Relaxed crystal structures

BiOS (I4/mmm), relaxed in r2SCAN+rVV10:
{"group": "I4/mmm", "cell": {"a": 3.915, "c": 14.578}, "sites": [["Bi", "4e", 0, 0, 0.1629], ["O", "4d", 0, 0.5, 0.25], ["S", "4e", 0, 0, 0.4291]]}

YBiAsI3 (P3), relaxed in r2SCAN+rVV10:
{"group": "P3", "cell": {"a": 7.723, "c": 19.176}, "sites": [["Bi", "1a", 0, 0, 0.957], ["Bi", "3d", 0.5111, 0.0012, 0.9596], ["As", "1c", "2/3", "1/3", 0.0421], ["As", "3d", 0.1544, 0.3307, 0.0402], ["I", "3d", 0.6444, 0.0021, 0.2247], ["Y", "1b", "1/3", "2/3", 0.3139], ["Y", "1c", "2/3", "1/3", 0.3157], ["I", "3d", 0.3491, -0.0019, 0.4051], ["I", "3d", 0.9841, 0.6661, 0.5823], ["Y", "1c", "2/3", "1/3", 0.6713], ["Y", "1a", 0, 0, 0.6701], ["I", "3d", 0.6908, 0.6681, 0.7625]]}

YBi2I3 (P31m), relaxed in r2SCAN+rVV10:
{"group": "P31m", "cell": {"a": 7.382, "c": 12.771}, "sites": [["Y", "2b", "1/3", "2/3", 0], ["I", "3c", 0.3407, 0, 0.1395], ["I", "3c", 0.6577, 0, 0.8598], ["Bi", "3c", 0.7655, 0, 0.4275], ["Bi", "1a", 0, 0, 0.6181]]}

BiMgTeI3 (P3m1), relaxed in r2SCAN+rVV10:
{"group": "P3m1", "cell": {"a": 4.261, "c": 13.986}, "sites": [["Mg", "1a", 0, 0, 0], ["I", "1b", "1/3", "2/3", 0.1178], ["I", "1c", "2/3", "1/3", 0.8843], ["Te", "1c", "2/3", "1/3", 0.3615], ["Bi", "1a", 0, 0, 0.4867], ["I", "1b", "1/3", "2/3", 0.6387]]}

LaBiSbI3 (P3), relaxed in r2SCAN+rVV10:
{"group": "P3", "cell": {"a": 8.194, "c": 19.423}, "sites": [["Bi", "1a", 0, 0, 0.9556], ["Bi", "3d", 0.5181, 0.001, 0.9588], ["Sb", "1c", "2/3", "1/3", 0.047], ["Sb", "3d", 0.1471, 0.33, 0.045], ["I", "3d", 0.6373, 0.0029, 0.2329], ["La", "1b", "1/3", "2/3", 0.3244], ["La", "1c", "2/3", "1/3", 0.327], ["I", "3d", 0.3488, -0.0027, 0.4163], ["I", "3d", 0.9846, 0.6654, 0.5883], ["La", "1c", "2/3", "1/3", 0.6781], ["La", "1a", 0, 0, 0.6762], ["I", "3d", 0.6991, 0.6687, 0.7713]]}

YBiAsCl3 (P-3), relaxed in r2SCAN+rVV10:
{"group": "P-3", "cell": {"a": 6.83, "c": 27.905}, "sites": [["Y", "2d", "1/3", "2/3", 0], ["Cl", "6g", 0.357, -0.0001, 0.0525], ["As", "6g", 0.6676, 0.0003, 0.1646], ["Bi", "6g", 0.3337, -0.0006, 0.2197], ["Cl", "6g", 0.976, 0.6668, 0.3414], ["Y", "2c", 0, 0, 0.394], ["Y", "2d", "2/3", "1/3", 0.394], ["Cl", "6g", 0.6923, 0.6664, 0.4467]]}

Bi3Mo4As3Te8 (P3), relaxed in r2SCAN+rVV10:
{"group": "P3", "cell": {"a": 7.027, "c": 12.382}, "sites": [["Mo", "1a", 0, 0, 0], ["Mo", "3d", 0.5008, 0.0014, 0.0001], ["Te", "1c", "2/3", "1/3", 0.1467], ["Te", "3d", 0.168, 0.3335, 0.1451], ["Te", "1c", "2/3", "1/3", 0.8529], ["Te", "3d", 0.1654, 0.3337, 0.8544], ["Bi", "3d", 0.3341, 0.0006, 0.4466], ["As", "3d", 0.6668, 0.0006, 0.5678]]}

LuBiAsCl3 (P-3), relaxed in r2SCAN+rVV10:
{"group": "P-3", "cell": {"a": 6.736, "c": 27.906}, "sites": [["Lu", "2d", "1/3", "2/3", 0], ["Cl", "6g", 0.3609, 0, 0.0515], ["As", "6g", 0.6677, 0.0003, 0.1646], ["Bi", "6g", 0.3337, -0.0006, 0.2204], ["Cl", "6g", 0.9723, 0.6669, 0.3432], ["Lu", "2c", 0, 0, 0.3948], ["Lu", "2d", "2/3", "1/3", 0.3947], ["Cl", "6g", 0.6958, 0.6663, 0.4465]]}
